Relaxed structures from a DFT study of interstitial F at the threading screw (c-type) dislocation in GaN (P63mc)

They can include metastable forms and reference structures, such as a clean host or a free molecule. Learned potentials proposed many of the starting structures, and made any amorphous part.

The defect in the dipole's cell (FGa336N336, charge +3, net moment 2 μB), relaxed in r2SCAN:
673
Lattice="17.5781 -19.2567 2.5678 20.6375 19.2567 -2.5087 0 0 10.3674" pbc="T T T"
N 16.967 10.526 -1.314
N 23.306 10.573 -1.321
N 15.392 13.272 -1.332
N 24.894 13.333 -1.302
N 20.136 10.551 -1.24
N 18.548 13.308 -1.16
N 21.721 13.326 -1.156
N 23.298 16.092 -0.984
Ga 13.748 8.688 -0.888
Ga 26.513 8.741 -0.931
N 20.125 16.078 -0.924
Ga 15.352 11.423 -0.755
Ga 24.92 11.48 -0.751
Ga 15.346 5.947 -0.65
Ga 24.894 6.019 -0.739
Ga 16.943 8.693 -0.669
Ga 23.316 8.74 -0.694
Ga 20.132 8.714 -0.603
Ga 18.538 11.45 -0.599
Ga 21.727 11.471 -0.599
Ga 18.539 5.961 -0.516
Ga 21.725 5.977 -0.54
Ga 16.947 14.187 -0.521
Ga 23.322 14.219 -0.508
Ga 23.314 3.238 -0.39
Ga 20.133 14.205 -0.44
Ga 16.953 3.213 -0.333
Ga 20.136 3.224 -0.298
N 4.261 3.233 -0.237
Ga 18.54 16.942 -0.2
Ga 21.715 16.959 -0.209
Ga 12.213 0.475 0
Ga 15.385 0.468 -0.02
Ga 18.561 0.469 -0.009
Ga 21.729 0.48 -0.011
N 32.832 3.222 -0.009
N 7.504 3.223 0.08
Ga 2.641 2.285 0.243
N 9.31 0.319 0.28
Ga 23.367 -2.272 0.395
Ga 5.833 2.279 0.371
Ga 34.482 2.273 0.389
N 31.261 6.011 0.413
Ga 13.829 -2.285 0.462
N 29.655 3.31 0.52
N 9.052 5.947 0.525
N 28.26 -3.191 0.633
Ga 31.283 2.269 0.63
Ga 26.566 -2.243 0.686
N 10.617 8.701 0.727
N 29.657 8.747 0.691
Ga 24.96 -5.039 0.823
N 8.957 -3.148 0.763
N 10.734 3.214 0.829
Ga 32.885 5.043 0.808
N 29.782 -5.97 0.888
N 7.429 -5.92 0.9
Ga 12.246 -5.033 0.884
Ga 10.652 -2.271 0.897
Ga 9.051 2.394 0.887
Ga 7.394 5.031 0.893
N 28.058 5.991 0.859
N 12.22 5.944 0.991
N 26.475 8.749 1.025
Ga 10.65 -7.768 1.112
Ga 26.555 -7.803 1.125
N 13.788 8.699 1.067
N 28.058 0.798 1.223
N 26.395 3.293 1.196
Ga 29.748 5.125 1.231
N 24.857 6.008 1.215
Ga 8.982 7.775 1.176
N 15.376 11.454 1.198
N 24.891 11.506 1.204
Ga 28.125 -5.053 1.279
Ga 9.064 -4.991 1.342
N 31.412 -3.256 1.286
N 5.817 -3.163 1.312
N 15.37 5.924 1.306
N 16.957 8.693 1.285
N 20.128 8.71 1.35
N 23.292 8.744 1.259
N 13.798 3.144 1.438
Ga 10.581 5.033 1.409
N 18.544 5.937 1.438
N 21.716 5.952 1.414
N 18.544 11.465 1.354
N 21.713 11.489 1.353
N 16.963 14.221 1.432
N 23.302 14.255 1.446
Ga 7.474 -7.767 1.469
Ga 29.731 -7.818 1.502
F 30.176 -0.704 1.459
Ga 28.109 7.835 1.49
N 20.128 14.237 1.513
N 34.533 -3.186 1.58
Ga 28.135 2.697 1.582
N 16.965 3.168 1.623
N 23.316 3.182 1.567
Ga 12.162 7.785 1.563
N 7.179 -0.378 1.686
N 20.14 3.182 1.657
Ga 26.476 5.147 1.74
Ga 13.751 10.531 1.689
Ga 26.517 10.581 1.686
N 21.711 17 1.745
Ga 31.35 -5.125 1.778
Ga 5.874 -5.034 1.774
Ga 29.755 -2.524 1.785
N 4.178 -0.395 1.815
Ga 24.908 7.849 1.808
N 18.539 16.988 1.753
Ga 7.401 -2.274 1.887
N 1.046 -0.415 1.866
N 32.962 -0.412 1.928
N 36.115 -0.428 1.945
N 15.397 0.401 1.936
N 18.562 0.419 1.947
N 21.713 0.428 1.947
N 24.862 0.388 1.913
Ga 13.754 5.033 1.879
Ga 15.346 7.782 1.856
Ga 16.945 10.528 1.917
Ga 23.323 10.574 1.911
Ga 15.355 13.264 1.902
Ga 24.925 13.322 1.927
N 12.24 0.321 1.963
Ga 23.321 5.068 2.037
Ga 18.539 7.792 1.997
Ga 21.729 7.81 1.98
Ga 20.136 10.546 1.991
N 27.834 0.005 2.091
Ga 12.222 2.253 2.054
Ga 16.947 5.043 2.095
Ga 20.135 5.055 2.144
Ga 18.542 13.28 2.07
Ga 21.73 13.303 2.075
Ga 4.251 -2.285 2.195
Ga 32.938 -2.331 2.244
N 2.629 2.347 2.198
Ga 24.918 2.315 2.212
Ga 23.322 16.054 2.244
N 15.411 -16.028 2.306
N 18.621 -16.026 2.257
N 17.001 -2.336 2.266
N 20.185 -2.331 2.257
Ga 8.783 0.357 2.311
Ga 15.378 2.293 2.313
N 5.817 2.37 2.32
Ga 20.133 16.035 2.305
N 13.823 -2.349 2.416
N 23.371 -2.34 2.359
Ga 18.554 2.301 2.384
Ga 21.73 2.315 2.366
N 34.455 2.331 2.351
N 17.008 -13.29 2.496
N 20.217 -13.293 2.516
N 18.602 -5.076 2.48
N 21.795 -5.08 2.548
N 13.803 -13.284 2.629
N 18.608 -10.554 2.603
N 17.006 -7.814 2.619
N 20.206 -7.818 2.622
N 15.409 -5.075 2.567
Ga 2.616 0.46 2.601
Ga 5.714 0.469 2.603
N 31.23 2.339 2.603
N 23.43 -13.297 2.707
N 21.813 -10.562 2.694
N 15.405 -10.549 2.666
N 26.527 -2.486 2.666
Ga 13.848 -0.454 2.743
Ga 16.988 -0.454 2.689
Ga 20.136 -0.451 2.693
Ga 23.245 -0.441 2.719
Ga 34.578 0.439 2.72
Ga 37.695 0.452 2.684
Ga 17.03 -16.974 2.809
N 13.81 -7.803 2.773
N 23.399 -7.833 2.777
N 12.219 -5.072 2.837
N 24.974 -5.128 2.778
N 7.434 5.036 2.846
N 32.845 5.078 2.765
N 25.017 -10.556 2.94
N 12.21 -10.519 2.875
N 10.662 -2.361 2.866
Ga 26.086 -0.692 2.893
Ga 31.652 0.548 2.891
N 8.982 2.224 2.856
Ga 18.593 -3.209 2.972
Ga 21.756 -3.21 3.023
Ga 4.208 3.209 2.989
Ga 15.427 -14.221 3.115
Ga 18.611 -14.223 3.062
N 10.607 -7.76 3.069
N 26.603 -7.8 3.081
Ga 15.432 -3.21 3.052
Ga 10.807 -0.499 3.08
N 9.029 7.759 3.134
Ga 21.796 -14.225 3.158
Ga 17.015 -11.471 3.228
Ga 20.197 -11.475 3.245
Ga 17.015 -5.965 3.193
Ga 20.186 -5.966 3.187
N 28.201 -5.03 3.237
Ga 24.889 -3.288 3.238
Ga 32.896 3.218 3.201
N 29.657 5.059 3.194
Ga 15.425 -8.716 3.325
Ga 18.604 -8.72 3.254
Ga 21.78 -8.73 3.337
Ga 23.348 -5.992 3.341
N 9.008 -4.974 3.305
Ga 12.291 -3.226 3.335
Ga 7.379 3.162 3.299
Ga 13.831 -11.459 3.362
Ga 23.382 -11.475 3.419
N 7.429 -7.742 3.426
Ga 13.845 -5.964 3.363
N 10.628 4.969 3.372
N 28.067 7.813 3.445
Ga 12.241 -8.689 3.543
N 29.778 -7.793 3.458
N 27.953 2.465 3.498
N 12.201 7.752 3.52
Ga 10.663 -11.427 3.638
Ga 24.967 -8.723 3.569
N 13.785 10.526 3.644
N 26.483 10.574 3.641
Ga 26.545 -5.965 3.668
Ga 10.65 -5.927 3.704
N 5.841 -4.972 3.732
N 31.381 -5.046 3.731
N 29.846 -2.248 3.693
N 26.442 5.094 3.691
Ga 31.302 5.973 3.656
Ga 28.157 -3.21 3.847
N 7.425 -2.157 3.847
Ga 29.674 3.242 3.793
N 13.797 4.988 3.836
Ga 8.979 5.921 3.751
N 15.374 7.764 3.811
N 24.883 7.826 3.76
Ga 9.061 -8.68 3.868
Ga 28.144 -8.724 3.914
N 18.548 7.779 3.95
N 21.719 7.796 3.933
Ga 29.701 8.733 3.919
N 16.96 10.536 3.87
N 20.133 10.554 3.944
N 23.304 10.574 3.864
N 15.37 13.3 3.854
N 24.892 13.334 3.882
Ga 9.065 -3.159 3.977
N 12.252 2.186 4.003
N 16.965 5.01 4.049
N 23.299 5.039 3.991
Ga 10.568 8.688 3.955
N 18.54 13.312 4.025
N 21.716 13.328 4.029
Ga 29.734 -5.978 4.118
Ga 7.474 -5.924 4.128
N 4.252 -2.231 4.15
Ga 27.996 0.67 4.147
Ga 10.606 3.163 4.052
N 20.135 5.024 4.097
Ga 28.103 5.994 4.083
N 32.966 -2.277 4.195
N 24.881 2.278 4.161
Ga 12.161 5.935 4.219
N 23.292 16.094 4.2
N 15.385 2.246 4.266
N 18.558 2.261 4.337
N 21.727 2.269 4.32
Ga 13.75 8.692 4.295
Ga 26.514 8.74 4.254
N 20.115 16.082 4.26
Ga 15.343 11.441 4.425
Ga 24.92 11.48 4.433
Ga 31.335 -3.257 4.505
Ga 5.891 -3.176 4.54
N 5.845 0.537 4.533
Ga 26.478 3.314 4.459
Ga 15.348 5.95 4.534
Ga 24.898 6.017 4.456
Ga 16.94 8.699 4.514
Ga 23.316 8.74 4.492
N 16.968 -0.492 4.644
N 20.154 -0.487 4.647
N 2.653 0.501 4.553
N 37.692 0.491 4.637
Ga 21.725 5.979 4.644
Ga 20.131 8.716 4.581
Ga 18.535 11.454 4.585
Ga 21.725 11.473 4.585
N 13.76 -0.501 4.697
N 23.327 -0.478 4.674
N 26.471 -0.427 4.732
N 34.537 0.482 4.672
Ga 13.759 3.206 4.667
Ga 18.539 5.963 4.669
Ga 16.937 14.194 4.663
Ga 20.128 14.209 4.744
Ga 23.319 14.22 4.675
N 17.015 -16.922 4.766
Ga 34.529 -3.249 4.805
Ga 29.825 -0.507 4.819
N 31.457 0.469 4.764
Ga 23.321 3.246 4.789
N 18.59 -3.231 4.926
Ga 7.481 -0.405 4.93
N 4.255 3.239 4.946
Ga 16.956 3.213 4.851
Ga 20.141 3.224 4.886
N 18.608 -14.178 5.016
N 15.382 -3.229 5.007
N 21.796 -3.23 4.979
N 10.43 -0.354 5.037
Ga 18.526 16.949 4.982
Ga 21.708 16.961 4.975
N 15.407 -14.182 5.07
N 21.807 -14.174 5.111
N 16.997 -5.969 5.147
N 20.203 -5.972 5.141
Ga 1.073 -0.466 5.099
Ga 4.256 -0.454 5.054
N 17.004 -11.445 5.181
N 20.207 -11.445 5.197
N 18.604 -8.708 5.206
N 25.001 -3.236 5.194
Ga 33.009 -0.544 5.192
Ga 36.129 -0.483 5.183
Ga 12.197 0.482 5.207
Ga 15.38 0.469 5.168
Ga 18.559 0.47 5.178
Ga 21.729 0.484 5.185
Ga 24.888 0.536 5.169
N 32.84 3.232 5.158
N 13.802 -11.442 5.317
N 15.4 -8.705 5.278
N 21.808 -8.717 5.291
N 13.789 -5.957 5.318
N 23.406 -5.979 5.297
N 12.153 -3.198 5.296
N 7.496 3.225 5.263
N 23.413 -11.461 5.373
N 9.244 0.417 5.405
Ga 2.638 2.287 5.427
Ga 15.436 -16.052 5.534
Ga 18.613 -16.049 5.486
N 12.198 -8.693 5.498
N 25.011 -8.726 5.525
Ga 16.998 -2.286 5.496
Ga 20.179 -2.284 5.487
N 10.612 -11.445 5.595
N 26.609 -5.968 5.625
Ga 13.818 -2.283 5.647
Ga 23.359 -2.268 5.585
Ga 5.824 2.286 5.559
Ga 34.483 2.272 5.574
N 31.231 5.962 5.611
Ga 17.017 -13.3 5.726
Ga 20.197 -13.3 5.746
N 10.585 -5.929 5.662
Ga 18.6 -5.041 5.711
N 29.587 3.17 5.732
N 9.053 5.945 5.709
Ga 18.605 -10.548 5.834
N 9.017 -8.688 5.823
Ga 15.42 -5.038 5.799
Ga 21.78 -5.04 5.779
N 28.255 -3.211 5.79
Ga 31.303 2.303 5.843
Ga 13.839 -13.295 5.856
Ga 23.381 -13.314 5.933
Ga 21.789 -10.556 5.925
Ga 15.424 -10.545 5.897
N 28.191 -8.734 5.87
Ga 17.013 -7.794 5.851
Ga 20.195 -7.797 5.852
Ga 26.555 -2.307 5.864
N 10.618 8.7 5.911
N 29.652 8.733 5.874
Ga 13.831 -7.787 6.004
Ga 23.376 -7.806 6.01
Ga 24.954 -5.048 6.021
N 8.942 -3.143 5.951
N 10.738 3.212 6.026
Ga 32.884 5.04 6.005
N 28.059 5.965 6.035
Ga 12.243 -10.532 6.107
N 29.777 -5.966 6.073
N 7.425 -5.92 6.083
Ga 12.238 -5.025 6.068
Ga 10.63 -2.264 6.11
Ga 9.044 2.393 6.081
Ga 7.392 5.032 6.076
Ga 24.973 -10.565 6.169
N 12.221 5.943 6.174
N 26.48 8.734 6.209
Ga 10.648 -7.767 6.297
Ga 26.555 -7.804 6.308
N 13.79 8.695 6.25
N 26.502 3.158 6.406
Ga 29.698 5.026 6.414
N 24.894 5.957 6.406
Ga 8.982 7.774 6.36
N 23.305 8.725 6.444
N 15.381 11.444 6.378
N 24.893 11.498 6.387
Ga 9.059 -4.991 6.528
Ga 28.13 -5.041 6.461
N 5.813 -3.163 6.498
N 31.349 -3.174 6.462
N 15.371 5.919 6.49
N 16.96 8.688 6.468
N 20.133 8.706 6.534
N 18.546 11.463 6.538
N 21.718 11.482 6.537
N 13.799 3.136 6.627
Ga 10.583 5.032 6.6
N 18.549 5.932 6.623
N 21.727 5.944 6.599
N 16.967 14.222 6.616
N 23.305 14.252 6.629
Ga 7.473 -7.767 6.654
Ga 29.732 -7.812 6.685
N 23.335 3.171 6.747
Ga 12.162 7.784 6.747
Ga 28.11 7.809 6.674
N 20.132 14.235 6.697
N 34.513 -3.179 6.763
N 29.599 -0.366 6.848
Ga 28.121 2.189 6.833
N 16.971 3.163 6.807
N 20.152 3.175 6.842
Ga 31.32 -5.068 6.944
Ga 29.71 -2.317 6.939
N 7.167 -0.376 6.864
Ga 26.527 5.053 6.911
Ga 13.755 10.526 6.873
Ga 26.518 10.568 6.869
N 18.545 16.988 6.935
N 21.714 16.999 6.928
Ga 5.872 -5.033 6.957
N 4.172 -0.393 7.004
Ga 15.347 7.778 7.04
Ga 24.924 7.816 6.988
Ga 7.392 -2.261 7.075
N 1.033 -0.413 7.052
N 32.904 -0.416 7.132
N 36.08 -0.419 7.137
N 15.403 0.394 7.123
N 18.58 0.415 7.132
N 21.764 0.417 7.139
N 24.961 0.384 7.114
Ga 13.754 5.028 7.063
Ga 16.95 10.522 7.1
Ga 23.329 10.562 7.093
Ga 15.368 13.248 7.08
Ga 24.925 13.315 7.11
N 12.233 0.291 7.154
N 28.326 0.261 7.223
Ga 12.228 2.227 7.246
Ga 23.334 5.056 7.221
Ga 18.543 7.788 7.181
Ga 21.735 7.803 7.164
Ga 20.139 10.543 7.175
Ga 16.95 5.039 7.279
Ga 20.142 5.049 7.327
Ga 18.546 13.278 7.254
Ga 21.733 13.299 7.257
N 18.619 -16.024 7.44
Ga 4.247 -2.284 7.378
N 17.008 -2.339 7.45
N 20.198 -2.332 7.442
Ga 32.913 -2.326 7.436
N 2.624 2.348 7.382
Ga 24.939 2.303 7.398
Ga 23.324 16.051 7.427
N 15.412 -16.028 7.49
N 23.397 -2.338 7.542
Ga 8.802 0.343 7.503
Ga 15.382 2.287 7.497
N 34.443 2.333 7.532
N 5.809 2.372 7.507
Ga 20.137 16.034 7.488
N 13.829 -2.362 7.597
Ga 18.561 2.298 7.568
Ga 21.746 2.306 7.551
N 17.007 -13.29 7.68
N 20.216 -13.289 7.699
N 18.606 -5.076 7.664
N 21.802 -5.073 7.732
N 13.798 -13.286 7.812
N 15.404 -10.552 7.85
N 18.609 -10.553 7.787
N 17.008 -7.815 7.803
N 20.209 -7.814 7.805
N 15.413 -5.081 7.751
N 26.613 -2.435 7.83
Ga 2.609 0.461 7.785
Ga 5.72 0.468 7.787
N 31.222 2.374 7.801
N 23.43 -13.294 7.889
N 21.815 -10.556 7.879
Ga 13.842 -0.465 7.922
Ga 16.997 -0.457 7.872
Ga 20.166 -0.451 7.875
Ga 26.494 -0.547 7.875
Ga 23.338 -0.446 7.907
Ga 34.51 0.443 7.908
Ga 31.33 0.468 7.86
Ga 37.674 0.453 7.868
Ga 17.03 -16.973 7.995
N 13.81 -7.816 7.956
N 23.407 -7.817 7.963
N 12.228 -5.092 8.019
N 24.993 -5.08 7.973
N 8.965 2.259 8.044
N 7.423 5.052 8.03
N 32.847 5.066 7.959
N 25.017 -10.555 8.124
N 12.2 -10.536 8.061
N 10.679 -2.423 8.066
Ga 18.611 -14.221 8.246
Ga 15.439 -3.214 8.234
Ga 18.603 -3.208 8.155
Ga 21.779 -3.203 8.207
Ga 4.203 3.21 8.173
Ga 15.425 -14.221 8.299
Ga 21.794 -14.221 8.342
N 10.606 -7.771 8.252
N 26.603 -7.798 8.265
Ga 10.717 -0.542 8.273
N 9.028 7.762 8.317
Ga 17.016 -11.471 8.412
Ga 20.198 -11.471 8.429
Ga 18.607 -8.718 8.438
Ga 17.019 -5.966 8.377
Ga 20.194 -5.962 8.371
N 28.208 -5.044 8.426
Ga 24.953 -3.209 8.418
Ga 32.876 3.19 8.397
N 29.645 5.078 8.367
Ga 13.83 -11.462 8.547
Ga 15.427 -8.72 8.509
Ga 21.785 -8.721 8.52
Ga 13.85 -5.976 8.546
Ga 23.365 -5.968 8.523
N 9.007 -4.995 8.487
Ga 12.305 -3.248 8.526
Ga 7.375 3.177 8.473
Ga 23.382 -11.473 8.603
N 7.428 -7.753 8.61
N 29.781 -7.801 8.642
N 10.625 4.972 8.558
N 28.066 7.814 8.63
Ga 12.237 -8.702 8.726
N 12.2 7.75 8.704
Ga 10.648 -11.457 8.821
Ga 24.968 -8.72 8.752
Ga 26.547 -5.962 8.847
N 27.94 2.409 8.812
Ga 31.3 5.975 8.822
N 13.786 10.522 8.828
N 26.484 10.575 8.824
Ga 10.654 -5.938 8.886
N 31.395 -5.069 8.9
N 5.841 -4.982 8.915
N 29.893 -2.344 8.902
Ga 29.659 3.264 8.93
N 26.441 5.092 8.86
Ga 8.975 5.923 8.933
N 24.884 7.826 8.94
Ga 28.177 -3.235 9.027
N 7.43 -2.181 9.033
N 13.793 4.986 9.019
N 15.374 7.761 8.994
Ga 9.06 -8.692 9.051
Ga 28.144 -8.725 9.097
Ga 9.076 -3.181 9.15
N 18.55 7.776 9.133
N 21.72 7.793 9.117
Ga 10.567 8.688 9.139
Ga 29.701 8.732 9.101
N 12.239 2.178 9.192
Ga 10.566 3.145 9.196
N 16.964 5.009 9.233
N 23.298 5.032 9.175
Ga 29.743 -5.989 9.299
Ga 7.473 -5.934 9.311
N 4.256 -2.236 9.333
N 24.861 2.263 9.348
N 20.134 5.023 9.279
Ga 28.097 5.995 9.265
N 32.971 -2.278 9.389
N 15.381 2.246 9.45
Ga 12.156 5.931 9.402
Ga 28.025 0.646 9.531
N 18.554 2.261 9.521
N 21.72 2.268 9.504
Ga 26.437 3.326 9.624
Ga 31.387 -3.317 9.702
Ga 5.891 -3.187 9.721
N 2.66 0.499 9.737
N 5.874 0.522 9.723
Ga 29.906 -0.651 9.824
N 16.972 -0.493 9.826
N 20.153 -0.489 9.827
N 26.464 -0.478 9.835
N 31.411 0.482 9.839
N 37.693 0.49 9.819
Ga 13.751 3.205 9.846
N 13.775 -0.508 9.88
N 23.32 -0.487 9.857
N 34.533 0.486 9.858
N 17.009 -16.921 9.95
Ga 34.538 -3.245 9.991
N 18.593 -3.232 10.109
Ga 7.516 -0.439 10.093
N 18.606 -14.179 10.199
N 15.39 -3.233 10.19
N 21.8 -3.231 10.163
Ga 4.266 -0.458 10.233
N 15.406 -14.184 10.253
N 21.804 -14.172 10.295
N 17 -5.971 10.33
N 20.205 -5.972 10.324
Ga 1.076 -0.466 10.279
Ga 32.967 -0.501 10.318
N 10.501 -0.431 10.261
Ga 24.907 0.491 10.3
N 17.005 -11.446 10.365
N 20.207 -11.444 10.381
N 18.605 -8.709 10.39
N 25.026 -3.217 10.379
Ga 36.125 -0.482 10.357
N 13.803 -11.445 10.501
N 15.402 -8.707 10.462
N 21.809 -8.714 10.473
N 13.796 -5.963 10.502
N 23.41 -5.973 10.478
N 12.177 -3.216 10.488
N 23.41 -11.455 10.557
Ga 15.425 -16.057 10.716
Ga 18.608 -16.05 10.669
N 12.2 -8.693 10.681
N 25.011 -8.723 10.709
Ga 17.002 -2.286 10.679
Ga 20.182 -2.284 10.668
N 10.613 -11.441 10.774
N 26.612 -5.966 10.806
N 10.59 -5.932 10.844
Ga 17.015 -13.302 10.909
Ga 20.195 -13.299 10.929
Ga 18.601 -5.041 10.894
Ga 13.836 -13.3 11.04
Ga 18.605 -10.549 11.018
N 9.018 -8.689 11.006
Ga 17.014 -7.795 11.034
Ga 20.196 -7.797 11.036
Ga 15.423 -5.04 10.981
Ga 21.782 -5.041 10.961
Ga 23.375 -13.307 11.117
Ga 21.788 -10.553 11.108
Ga 15.424 -10.547 11.08
N 28.19 -8.735 11.054
Ga 13.834 -7.79 11.187
Ga 23.377 -7.802 11.191
Ga 12.244 -10.532 11.287
Ga 24.972 -10.563 11.352
